Relaxed surfaces of Ba3ScBi3 (Cmce)

Miller indices refer to the conventional cell with roughly a = 22.0 Å, b = 7.6 Å, c = 14.7 Å. A slab's termination, or an adsorbate's site, needn't be the most stable one. Unless it was free, the lattice is the bulk crystal's, which may come from another functional.

A (001) slab (12 Ba, 12 Bi and 4 Sc atoms), relaxed in r2SCAN+rVV10:
28
Lattice="7.4861 0 0 3.7431 10.8836 0 0 0 27.5602" pbc="T T F"
Ba 6.143 0 7.96
Bi 5.348 3.463 8.407
Ba 1.42 3.942 8.378
Ba 5.163 6.942 8.378
Bi 9.091 7.421 8.407
Bi 2.106 0 8.556
Sc 3.732 1.826 10.129
Sc 7.475 9.058 10.129
Bi 5.385 0 11.668
Bi 2.179 3.499 11.901
Bi 5.922 7.385 11.901
Ba 6.049 3.828 12.104
Ba 9.793 7.055 12.104
Ba 1.314 0 12.368
Ba 5.057 0 15.193
Ba 2.306 3.828 15.457
Ba 6.049 7.055 15.457
Bi 5.922 3.499 15.659
Bi 9.665 7.385 15.659
Bi 1.642 0 15.892
Sc 7.475 1.826 17.432
Sc 3.732 9.058 17.432
Bi 5.849 0 19.004
Bi 1.605 3.463 19.154
Ba 5.163 3.942 19.183
Ba 8.906 6.942 19.183
Bi 5.348 7.421 19.154
Ba 2.4 0 19.6

A (100) slab (12 Ba, 12 Bi and 4 Sc atoms), relaxed in r2SCAN+rVV10:
28
Lattice="7.4861 0 0 0 14.5008 0 0 0 23.5046" pbc="T T F"
Ba 1.429 2.024 8.023
Ba 5.172 5.226 8.023
Ba 2.314 9.275 8.023
Ba 6.057 12.477 8.023
Bi 5.345 1.693 8.227
Bi 1.602 5.557 8.227
Bi 5.885 8.944 8.227
Bi 2.141 12.807 8.227
Sc 3.743 0 9.896
Sc 0 7.25 9.896
Bi 2.122 1.554 11.752
Ba 6.168 2.185 11.752
Ba 2.425 5.066 11.752
Bi 5.865 5.696 11.752
Bi 1.621 8.805 11.752
Ba 5.061 9.435 11.752
Ba 1.318 12.316 11.752
Bi 5.364 12.947 11.752
Sc 3.743 0 13.609
Sc 0 7.25 13.609
Bi 5.345 1.693 15.277
Bi 1.602 5.557 15.277
Bi 5.885 8.944 15.277
Bi 2.141 12.807 15.277
Ba 1.429 2.024 15.481
Ba 5.172 5.226 15.481
Ba 2.314 9.275 15.481
Ba 6.057 12.477 15.481

A (001) slab (24 Ba, 24 Bi and 8 Sc atoms), relaxed in r2SCAN+rVV10 with the first 28 atoms held:
56
Lattice="7.4861 0 0 3.7431 10.8836 0 0 0 42.061" pbc="T T F"
Ba 5.062 0 15.15
Ba 2.351 3.852 15.483
Ba 6.094 7.031 15.483
Bi 5.95 3.49 15.634
Bi 9.693 7.393 15.634
Bi 1.668 0 15.918
Sc 7.486 1.846 17.405
Sc 3.743 9.037 17.405
Bi 5.818 0 18.893
Bi 1.536 3.49 19.176
Bi 5.279 7.393 19.176
Ba 5.135 3.852 19.327
Ba 8.878 7.031 19.327
Ba 2.424 0 19.66
Ba 6.167 0 22.401
Ba 1.392 3.852 22.734
Ba 5.135 7.031 22.734
Bi 5.279 3.49 22.885
Bi 9.022 7.393 22.885
Bi 2.075 0 23.168
Sc 3.743 1.846 24.656
Sc 7.486 9.037 24.656
Bi 5.411 0 26.143
Bi 2.207 3.49 26.427
Bi 5.95 7.393 26.427
Ba 6.094 3.852 26.578
Ba 9.837 7.031 26.578
Ba 1.319 0 26.911
Ba 6.155 0 7.955
Bi 5.36 3.464 8.405
Ba 1.436 3.94 8.382
Ba 5.179 6.944 8.382
Bi 9.103 7.42 8.405
Bi 2.117 0 8.562
Sc 3.745 1.826 10.13
Sc 7.488 9.057 10.13
Bi 5.412 0 11.649
Bi 2.205 3.495 11.918
Bi 5.948 7.388 11.918
Ba 6.076 3.832 12.092
Ba 9.819 7.052 12.092
Ba 1.329 0 12.383
Ba 5.072 0 29.678
Ba 2.333 3.832 29.969
Ba 6.076 7.052 29.969
Bi 5.948 3.495 30.143
Bi 9.691 7.388 30.143
Bi 1.669 0 30.412
Sc 7.488 1.826 31.931
Sc 3.745 9.057 31.931
Bi 5.86 0 33.499
Bi 1.617 3.464 33.656
Ba 5.179 3.94 33.679
Ba 8.922 6.944 33.679
Bi 5.36 7.42 33.656
Ba 2.412 0 34.106
